Crystal record: K2Na2Pb2PN3 (Fmm2)

K2Na2Pb2PN3 was modelled from KLiPbN2 (P-4m2; itself a randomly generated crystal) by replacing Li by Na, then replacing 25% of the N by P in an ordered pattern.

The geometry is from PBE (Quantum ESPRESSO, 45 Ry cutoff) under symmetry constraints. Values from the machine-learned potential PET-MAD-S 1.6 follow a separate relaxation.

Computing times, on virtual CPUs of a shared server
Method | k-points | One run
PBE (Quantum ESPRESSO) | 5×5×5 | 3 min on 8 CPUs
PET-MAD-S 1.6 | n/a | under 1 s on 1 CPU
One run is the wall time to compute the 10-atom cell from scratch, at fixed geometry with those k-points, plus any analysis of its bands, orbitals and charges, which differs between methods.

The formation energy's elemental references include orthorhombic P.

The crystal is orthorhombic (Fmm2). Its primitive cell in extended XYZ format, in Å:
10
Lattice="0.0182 0 -5.9579 5.9579 0 -0.0182 -2.988 -6.7592 2.988" pbc="T T T"
Na 2.998 -3.264 -2.978
Na -0.01 -3.264 -0.01
P -1.485 -4.988 -1.485
N 1.485 -4.396 1.485
N 4.482 -2.151 -4.482
N 1.494 -2.151 -1.494
K 5.699 -0.103 -0.277
K 3.247 -0.103 -2.729
Pb 0.085 -3.308 -3.055
Pb 2.903 -3.308 0.067

Formation energy (eV/atom): PBE gives 0.407, PET-MAD-S 1.6 gives 0.292
Volume per atom (Å³): PBE gives 23.99, PET-MAD-S 1.6 gives 23.13
Bulk modulus (GPa): PET-MAD-S 1.6 gives 33

It has no band gap in PBE.

At 0 K, PET-MAD-S 1.6 finds a vibration that is very soft or unstable. In PBE it is unstable against its elements.